Relaxed surfaces of LiGa3Te5 (P213)

Miller indices refer to the conventional cell with roughly a = 10.1 Å. A slab's termination, or an adsorbate's site, needn't be the most stable one. Unless it was free, the lattice is the bulk crystal's, which may come from another functional.

A (110) slab (24 Ga, 8 Li and 40 Te atoms), relaxed in r2SCAN+rVV10 with the first 34 atoms held:
72
Lattice="10.168 0 0 0 14.3797 0 0 0 29.7187" pbc="T T F"
Ga 9.018 8.964 11.835
Te 7.936 11.312 11.935
Te 4.66 13.628 11.872
Te 6.99 7.19 12.162
Te 5.613 3.595 12.313
Ga 9.748 13.122 12.352
Ga 8.013 4.705 12.545
Te 8.262 0.9 13.062
Li 1.589 5.843 13.062
Te 4.555 10.036 13.062
Te 2.232 2.468 13.589
Te 0.424 8.379 13.814
Ga 2.155 10.268 14.172
Ga 5.504 7.9 14.32
Te 1.169 12.663 14.34
Li 3.495 0 14.409
Te 3.915 5.911 14.778
Te 8.999 4.874 14.94
Li 8.579 10.785 15.309
Ga 0.42 2.885 15.399
Te 6.253 12.501 15.378
Ga 7.239 0.516 15.546
Te 5.508 2.405 15.905
Te 7.316 8.317 16.13
Te 9.639 0.749 16.657
Li 6.673 4.942 16.657
Te 3.178 9.885 16.657
Ga 2.929 6.079 17.173
Te 0.529 7.19 17.405
Ga 4.664 12.043 17.367
Te 1.906 3.595 17.557
Te 9.744 11.537 17.846
Te 2.852 13.853 17.784
Ga 3.934 1.82 17.883
Te 3.762 13.219 7.671
Te 6.113 5.469 8.169
Ga 4.544 1.016 8.643
Te 5.432 9.625 8.817
Te 7.113 1.07 8.903
Li 7.96 3.676 8.896
Te 2.936 2.948 9.258
Ga 6.995 7.642 9.322
Te 9.514 8.043 9.431
Li 6.21 12.129 9.805
Ga 2.796 12.98 10.087
Ga 4.585 4.871 10.167
Te 0.485 14.334 10.17
Te 1.684 10.679 10.36
Te 9.834 4.406 10.698
Te 2.803 6.662 10.696
Ga 3.723 9.099 10.683
Ga 1.068 2.272 11.275
Ga 6.293 1.215 11.378
Ga 1.209 9.57 18.34
Ga 6.152 8.513 18.443
Ga 8.807 1.686 19.036
Te 7.887 4.123 19.023
Te 4.75 6.379 19.02
Te 6.767 0.106 19.359
Te 5.569 10.83 19.549
Ga 9.669 5.914 19.552
Ga 7.88 12.184 19.631
Li 1.126 13.035 19.913
Te 4.43 2.742 20.288
Ga 1.911 3.143 20.396
Te 8.02 7.837 20.46
Li 2.876 7.109 20.823
Te 2.029 9.715 20.816
Te 0.348 1.16 20.902
Ga 9.628 9.768 21.076
Te 1.029 5.316 21.549
Te 8.846 11.945 22.048

A (100) slab (24 Ga, 8 Li and 40 Te atoms), relaxed in r2SCAN+rVV10 with the first 40 atoms held:
72
Lattice="10.168 0 0 0 10.168 0 0 0 33.9768" pbc="T T F"
Ga 4.664 3.934 11.517
Te 0.424 8.999 11.595
Te 9.744 3.915 12.214
Ga 5.504 9.018 12.292
Te 3.178 1.906 12.541
Li 1.589 6.673 12.857
Te 7.316 0.424 13.277
Ga 8.013 5.504 13.296
Te 5.613 4.555 13.917
Ga 1.15 2.929 14.026
Te 3.915 7.936 14.022
Ga 6.234 2.155 14.866
Te 8.999 7.316 14.871
Te 0.529 0.529 14.976
Te 2.232 4.66 15.616
Ga 2.929 9.748 15.597
Li 6.673 8.579 16.036
Te 8.262 3.178 16.352
Ga 0.42 6.234 16.601
Te 4.66 1.169 16.679
Te 5.508 6.253 17.298
Ga 9.748 1.15 17.376
Te 1.906 8.262 17.625
Li 3.495 3.495 17.941
Ga 7.239 4.664 18.38
Te 7.936 9.744 18.361
Te 9.639 5.613 19.001
Te 1.169 2.232 19.106
Ga 3.934 7.239 19.11
Te 6.253 2.852 19.955
Ga 9.018 8.013 19.95
Te 4.555 9.639 20.06
Ga 2.155 0.42 20.681
Te 2.852 5.508 20.7
Li 8.579 1.589 21.12
Te 6.99 6.99 21.436
Ga 4.664 3.934 21.685
Te 0.424 8.999 21.763
Te 9.744 3.915 22.382
Ga 5.504 9.018 22.46
Te 1.892 8.038 7.104
Te 5.376 6.204 7.244
Ga 0.583 10.055 7.898
Te 8.214 9.913 8.249
Li 3.908 3.926 8.331
Te 9.504 5.659 8.549
Te 1.439 2.151 8.744
Ga 3.721 7.357 8.864
Ga 7.015 5.301 9.027
Ga 9.122 7.934 9.689
Te 6.235 2.908 9.76
Te 4.587 9.641 9.87
Ga 2.221 0.454 10.571
Te 2.823 5.541 10.565
Li 8.59 1.484 10.789
Te 7.069 7.025 11.276
Te 3.099 1.941 22.701
Li 1.578 6.568 23.187
Te 7.345 0.457 23.412
Ga 7.947 5.538 23.406
Te 5.581 4.557 24.107
Te 3.932 7.992 24.217
Ga 1.046 2.85 24.288
Ga 3.153 0.217 24.95
Ga 6.447 2.273 25.113
Te 8.728 7.235 25.233
Te 0.664 0.575 25.427
Li 6.26 9.01 25.646
Te 1.953 4.829 25.727
Ga 9.585 4.971 26.078
Te 4.792 1.12 26.733
Te 8.276 2.954 26.873

A (221) slab (48 Ga, 16 Li and 80 Te atoms), relaxed in r2SCAN+rVV10 with the first 89 atoms held:
144
Lattice="14.3797 0 0 7.1898 21.5695 0 0 0 30.7186" pbc="T T F"
Ga 13.153 0.478 11.391
Te 7.942 20.368 11.417
Li 15.727 17.076 11.515
Te 13.19 15.727 11.836
Te 14.38 5.043 11.868
Te 9.068 11.115 11.864
Te 10.033 3.997 11.966
Te 11.685 7.79 12.045
Te 4.785 10.237 12.113
Te 19.101 17.507 12.226
Te 17.975 21.12 12.151
Ga 15.49 7.383 12.449
Ga 6.673 11.988 12.351
Te 16.696 13.849 12.367
Te 7.19 0.898 12.467
Te 3.595 6.29 12.469
Te 11.533 19.872 12.504
Te 3.068 1.866 12.568
Li 10.785 13.33 12.575
Te 8.906 16.254 12.581
Ga 5.415 2.919 12.835
Ga 11.301 17.239 12.751
Te 13.253 11.867 12.928
Ga 12.011 5.286 13.042
Te 7.717 7.106 12.998
Ga 9.674 1.736 13.17
Ga 9.527 8.954 13.21
Li 16.627 11.085 13.21
Ga 18.685 15.195 13.329
Li 7.19 18.424 13.421
Ga 5.369 8.093 13.453
Ga 1.258 3.436 13.565
Te 13.48 1.798 13.74
Te 15.658 18.697 13.909
Ga 13.67 20.348 14.006
Te 6.441 13.881 14.198
Te 15.132 8.385 14.806
Ga 13.153 10.064 14.78
Li 8.537 5.093 14.905
Te 6 3.744 15.225
Te 14.38 14.629 15.257
Te 9.068 20.701 15.254
Te 10.033 13.583 15.355
Te 11.685 17.376 15.434
Te 10.785 9.137 15.54
Te 19.164 19.823 15.502
Te 11.911 5.524 15.616
Ga 13.863 0.005 15.741
Te 9.506 1.866 15.756
Ga 15.49 16.969 15.838
Te 4.343 7.889 15.893
Te 7.19 10.485 15.856
Te 17.975 15.876 15.859
Li 3.595 1.347 15.964
Te 1.716 4.271 15.97
Te 17.448 11.452 15.958
Ga 4.111 5.256 16.14
Ga 5.415 12.506 16.224
Te 13.253 21.453 16.317
Ga 12.011 14.873 16.431
Te 7.717 16.693 16.388
Ga 9.674 11.322 16.559
Ga 9.527 18.54 16.599
Li 16.627 20.671 16.599
Ga 11.495 3.212 16.718
Li 14.38 6.441 16.81
Ga 19.749 17.679 16.842
Ga 15.638 13.022 16.955
Te 13.48 11.385 17.129
Te 8.468 6.714 17.298
Ga 6.48 8.365 17.395
Te 13.631 1.898 17.588
Te 15.132 17.971 18.196
Ga 13.153 19.651 18.169
Li 8.537 14.68 18.294
Te 7.19 2.646 18.646
Te 16.258 8.718 18.643
Te 6 13.331 18.614
Te 2.843 1.6 18.744
Te 4.495 5.393 18.824
Te 11.974 7.84 18.891
Te 10.785 18.723 18.93
Te 11.911 15.111 19.005
Ga 13.863 9.591 19.13
Te 9.506 11.453 19.146
Te 10.785 3.893 19.248
Ga 8.3 4.986 19.228
Te 7.19 20.071 19.245
Te 18.723 17.476 19.282
Te 8.426 20.795 7.182
Te 17.413 15.876 8.338
Ga 20.615 21.266 8.305
Te 8.911 1.35 8.415
Te 18.662 19.563 8.387
Te 7.279 16.876 8.469
Te 4.785 0.482 8.789
Te 14.363 12.867 8.967
Te 10.15 13.685 9.086
Te 10.961 17.948 9.071
Ga 8.63 19.077 9.147
Te 13.341 2.068 9.346
Li 10.737 2.908 9.614
Ga 19.34 17.124 9.663
Te 14.942 18.935 9.656
Ga 6.734 1.851 9.792
Ga 12.366 14.511 9.797
Ga 16.724 20.817 9.78
Ga 16.515 14.156 9.883
Li 2.287 0.915 9.977
Ga 12.504 19.825 9.981
Te 6.225 13.628 10.321
Ga 8.295 15.182 10.278
Te 15.686 8.979 10.358
Te 6.251 4.185 10.711
Ga 14.151 10.863 10.804
Ga 18.407 15.037 18.607
Li 3.662 10.93 18.901
Ga 11.924 12.456 19.331
Te 17.486 21.065 19.266
Te 16.305 13.657 19.387
Li 9.275 8.559 19.541
Li 14.505 15.684 19.516
Ga 12.707 0.434 19.616
Te 14.848 4.84 19.657
Te 5.998 9.402 19.73
Ga 4.815 2.953 19.763
Ga 9.518 20.857 19.909
Ga 2.287 6.617 20.135
Ga 8.505 1.005 20.346
Ga 12.534 5.804 20.375
Te 13.806 20.692 20.679
Ga 5.592 7.081 20.816
Li 1.271 2.568 21.05
Te 13.528 11.382 21.015
Te 7.965 6.212 21.504
Ga 4.688 0.434 21.849
Te 13.238 1.452 21.93
Ga 11.244 3.085 21.94
Te 4.642 2.967 22.361
Te 3.569 6.794 22.377
Te 9.769 20.822 22.498
Li 7.256 3.819 22.576
Te 9.076 1.855 22.725
Te 11.66 5.486 22.774

A (100) slab (24 Ga, 8 Li and 40 Te atoms), relaxed in r2SCAN+rVV10 with the first 48 atoms held:
72
Lattice="10.168 0 0 0 10.168 0 0 0 36.5014" pbc="T T F"
Te 2.232 4.66 11.794
Ga 2.929 9.748 11.775
Li 6.673 8.579 12.214
Te 8.262 3.178 12.53
Ga 0.42 6.234 12.779
Te 4.66 1.169 12.857
Te 5.508 6.253 13.476
Ga 9.748 1.15 13.554
Te 1.906 8.262 13.803
Li 3.495 3.495 14.119
Te 7.936 9.744 14.54
Ga 7.239 4.664 14.558
Te 9.639 5.613 15.179
Te 1.169 2.232 15.284
Ga 3.934 7.239 15.289
Te 6.253 2.852 16.133
Ga 9.018 8.013 16.129
Te 4.555 9.639 16.238
Ga 2.155 0.42 16.859
Te 2.852 5.508 16.878
Li 8.579 1.589 17.298
Te 6.99 6.99 17.614
Ga 4.664 3.934 17.863
Te 0.424 8.999 17.941
Te 9.744 3.915 18.56
Ga 5.504 9.018 18.638
Te 3.178 1.906 18.887
Li 1.589 6.673 19.203
Te 7.316 0.424 19.623
Ga 8.013 5.504 19.642
Te 5.613 4.555 20.263
Ga 1.15 2.929 20.373
Te 3.915 7.936 20.368
Ga 6.234 2.155 21.213
Te 8.999 7.316 21.217
Te 0.529 0.529 21.322
Ga 2.929 9.748 21.943
Te 2.232 4.66 21.962
Li 6.673 8.579 22.382
Te 8.262 3.178 22.698
Ga 0.42 6.234 22.947
Te 4.66 1.169 23.025
Te 5.508 6.253 23.644
Ga 9.748 1.15 23.722
Te 1.906 8.262 23.971
Li 3.495 3.495 24.287
Ga 7.239 4.664 24.726
Te 7.936 9.744 24.707
Te 7.092 7.152 7.364
Li 7.22 2.801 8.118
Te 9.711 3.954 8.436
Ga 5.788 8.667 8.922
Ga 7.898 5.629 9.358
Te 7.351 0.422 9.522
Te 5.579 4.356 9.704
Te 3.615 8.002 9.972
Ga 0.364 3.221 10.774
Ga 6.169 2.214 11.019
Te 0.543 0.581 11.119
Te 8.93 7.295 11.094
Te 1.238 2.211 25.408
Te 9.625 5.665 25.382
Ga 3.999 7.298 25.482
Ga 9.804 8.305 25.728
Te 6.553 2.918 26.529
Te 4.589 9.44 26.798
Te 2.817 5.506 26.979
Ga 2.27 0.545 27.144
Ga 4.38 3.583 27.579
Te 0.457 9.038 28.066
Li 2.948 7.885 28.384
Te 3.076 2.068 29.138

A (201) slab (36 Ga, 12 Li and 60 Te atoms), relaxed in r2SCAN+rVV10 with the first 62 atoms held:
108
Lattice="10.168 0 0 0 22.7363 0 0 0 30.6674" pbc="T T F"
Ga 9.018 13.8 11.335
Te 9.744 9.047 11.677
Ga 0.42 0.065 12.091
Li 3.495 19.752 12.065
Te 6.99 12.22 12.206
Te 4.555 15.205 12.16
Te 1.169 18.102 12.542
Li 6.673 2.415 12.634
Te 0.529 4.784 12.633
Te 5.508 22.507 12.723
Ga 2.929 3.657 12.764
Ga 1.15 7.355 12.858
Ga 7.239 20.601 12.98
Ga 2.155 15.777 13.14
Ga 6.234 6.287 13.262
Ga 8.013 9.985 13.356
Te 0.424 13.871 13.397
Te 5.613 8.858 13.487
Li 1.589 11.227 13.486
Te 6.253 18.276 13.578
Te 1.906 1.421 13.914
Ga 5.504 13.576 14.029
Te 9.639 21.173 13.96
Li 8.579 16.626 14.055
Te 4.66 4.595 14.443
Ga 3.934 22.578 14.785
Te 8.262 6.538 15.049
Ga 9.748 4.266 15.058
Te 2.232 8.192 15.053
Te 3.915 11.835 15.093
Te 7.936 2.417 15.235
Te 2.852 20.319 15.432
Te 8.999 10.902 15.575
Te 7.316 14.544 15.614
Te 3.178 16.198 15.618
Ga 4.664 18.47 15.61
Ga 9.018 0.159 15.883
Te 9.744 18.142 16.225
Li 3.495 6.11 16.612
Ga 0.42 9.16 16.638
Te 4.555 1.564 16.707
Te 6.99 21.315 16.753
Te 1.169 4.46 17.089
Li 6.673 11.51 17.181
Te 0.529 13.878 17.181
Te 5.508 8.865 17.27
Ga 2.929 12.752 17.312
Ga 1.15 16.45 17.405
Ga 7.239 6.96 17.527
Ga 2.155 2.135 17.687
Ga 6.234 15.381 17.81
Te 0.424 0.23 17.944
Ga 8.013 19.079 17.903
Te 5.613 17.952 18.034
Li 1.589 20.321 18.033
Te 6.253 4.634 18.125
Te 9.639 7.531 18.507
Te 1.906 10.516 18.461
Li 8.579 2.984 18.603
Ga 5.504 22.671 18.576
Te 4.66 13.689 18.99
Ga 3.934 8.936 19.332
Te 9.297 22.32 7.149
Te 6.851 3.077 7.596
Te 0.517 18.326 8.125
Te 5.375 13.396 8.271
Li 7.859 14.695 8.532
Ga 8.402 1.341 8.663
Te 6.102 9.21 9.024
Ga 0.003 20.731 9.012
Te 9.458 12.388 9.13
Ga 6.994 11.603 9.259
Ga 5.74 3.907 9.735
Li 8.133 7.716 9.961
Te 3.664 2.734 10.442
Te 1.998 21.667 10.422
Ga 9.743 17.901 10.466
Te 7.979 19.94 10.47
Ga 4.395 13.102 10.625
Te 7.905 16.067 10.877
Te 3.003 7.021 10.983
Te 2.801 11.171 10.974
Te 8.915 1.78 11.108
Te 7.324 5.39 11.091
Ga 4.448 9.132 11.071
Ga 9.532 13.605 19.596
Te 2.24 17.346 19.576
Te 3.831 20.956 19.559
Te 7.885 11.565 19.693
Te 8.087 15.716 19.684
Te 2.821 6.67 19.791
Ga 9.479 9.634 20.042
Te 7.082 1.07 20.245
Te 2.895 2.797 20.197
Ga 4.659 4.835 20.201
Te 8.748 20.003 20.225
Li 3.049 15.021 20.706
Ga 0.656 18.829 20.932
Ga 1.91 11.133 21.408
Te 4.374 10.348 21.538
Te 1.018 13.526 21.644
Ga 5.087 2.006 21.655
Ga 3.318 21.395 22.004
Li 2.775 8.041 22.135
Te 0.291 9.34 22.396
Te 5.601 4.41 22.543
Te 1.767 19.66 23.071
Te 4.213 0.416 23.519

A (302) slab (48 Ga, 16 Li and 80 Te atoms), relaxed in r2SCAN+rVV10 with the first 64 atoms held:
144
Lattice="10.168 0 0 0 36.6611 0 0 0 27.9582" pbc="T T F"
Li 3.495 9.43 11.775
Te 7.316 17.922 11.832
Te 5.613 35.104 11.835
Ga 8.013 36.239 11.845
Te 1.169 7.733 12.044
Te 3.178 19.563 12.041
Ga 3.934 25.996 12.005
Li 1.589 0.794 12.128
Ga 0.42 12.452 12.18
Ga 2.155 5.352 12.349
Ga 4.664 21.818 12.314
Te 4.66 30.755 12.255
Te 0.424 3.429 12.368
Te 2.852 23.675 12.367
Ga 7.239 10.159 12.789
Te 5.508 12.081 12.77
Te 7.936 28.496 12.771
Ga 9.748 30.353 12.825
Te 9.744 21.416 12.883
Ga 5.504 3.058 12.958
Li 6.673 14.717 13.01
Te 6.253 7.778 13.094
Ga 9.018 26.175 13.133
Te 8.262 32.609 13.098
Ga 2.929 15.933 13.293
Te 0.529 17.067 13.303
Te 2.232 34.25 13.307
Li 8.579 6.081 13.363
Te 3.915 1.198 13.798
Te 9.639 10.604 13.832
Ga 1.15 19.591 13.845
Te 6.99 24.499 13.802
Ga 6.234 18.48 14.114
Te 4.555 27.467 14.126
Te 8.999 0.212 14.16
Te 1.906 13.572 14.157
Li 3.495 31.99 14.595
Te 7.316 3.822 14.652
Te 5.613 21.004 14.655
Ga 8.013 22.138 14.665
Ga 3.934 11.896 14.825
Te 3.178 5.463 14.861
Li 1.589 23.355 14.948
Te 1.169 30.294 14.864
Ga 0.42 35.013 15
Ga 4.664 7.718 15.134
Te 4.66 16.655 15.075
Te 2.852 9.575 15.187
Te 0.424 25.99 15.188
Ga 2.155 27.912 15.169
Te 7.936 14.396 15.591
Ga 9.748 16.253 15.645
Ga 7.239 32.72 15.609
Te 5.508 34.642 15.59
Te 9.744 7.316 15.703
Li 6.673 0.616 15.83
Ga 5.504 25.619 15.778
Te 8.262 18.508 15.918
Te 6.253 30.338 15.914
Ga 9.018 12.075 15.954
Ga 2.929 1.833 16.113
Te 0.529 2.967 16.123
Te 2.232 20.149 16.127
Li 8.579 28.642 16.183
Te 5.5 3.56 7.2
Te 9.347 12.591 7.21
Te 6.269 36.005 7.44
Li 7.956 4.893 7.591
Te 0.591 8.522 7.699
Te 9.627 2.518 7.907
Ga 7.164 1.715 7.966
Te 6.783 15.911 8.073
Te 3.721 29.496 8.156
Li 8.118 34.37 8.488
Ga 4.575 31.758 8.735
Ga 0.049 10.812 8.869
Ga 8.396 14.138 8.926
Te 2.967 33.806 8.914
Te 7.14 31.894 9.025
Ga 4.619 35.797 9.458
Te 2.913 1.084 9.631
Ga 4.611 2.993 9.556
Ga 9.763 7.837 9.945
Te 5.531 26.223 9.997
Te 7.947 5.928 10.104
Te 9.876 35.611 10.115
Ga 9.159 3.685 10.237
Te 7.998 9.826 10.207
Te 6.17 22.043 10.214
Ga 5.778 16.57 10.339
Te 2.041 11.54 10.41
Te 0.508 31.12 10.447
Li 6.267 28.807 10.571
Ga 2.822 29.706 10.61
Te 7.06 1.983 10.927
Te 3.75 15.231 10.926
Ga 7.068 24.361 10.942
Li 8.121 20.383 10.988
Te 9.586 24.848 10.956
Ga 1.124 33.585 11.051
Te 4.552 4.949 11.279
Te 8.915 14.269 11.407
Te 1.794 27.509 11.351
Ga 6.284 32.559 11.403
Ga 1.2 5.512 16.555
Te 6.877 10.563 16.608
Te 3.831 23.803 16.551
Te 9.636 33.122 16.679
Ga 6.208 4.486 16.907
Te 4.502 13.223 17.002
Ga 1.984 13.71 17.016
Li 3.037 17.688 16.971
Te 8.834 22.84 17.032
Te 1.976 36.088 17.031
Ga 7.906 8.366 17.348
Li 1.183 9.264 17.387
Te 5.592 6.952 17.511
Te 7.125 26.531 17.548
Ga 0.694 21.501 17.619
Te 1.086 16.028 17.745
Ga 4.075 34.386 17.722
Te 4.792 2.46 17.843
Te 2.914 28.245 17.751
Te 2.863 32.143 17.854
Te 0.447 11.848 17.961
Ga 4.679 30.234 18.013
Te 7.997 0.326 18.328
Ga 9.695 35.078 18.402
Ga 9.703 2.274 18.501
Te 2.056 6.177 18.933
Te 8.051 4.265 19.044
Ga 3.312 23.933 19.032
Ga 5.133 27.259 19.089
Ga 9.659 6.313 19.223
Li 3.034 3.702 19.47
Te 8.805 8.576 19.802
Te 1.699 22.16 19.885
Ga 2.08 36.356 19.992
Te 4.543 35.553 20.051
Te 5.675 29.549 20.259
Li 2.872 33.178 20.367
Te 1.186 2.067 20.518
Te 4.263 25.48 20.749
Te 0.416 34.511 20.759
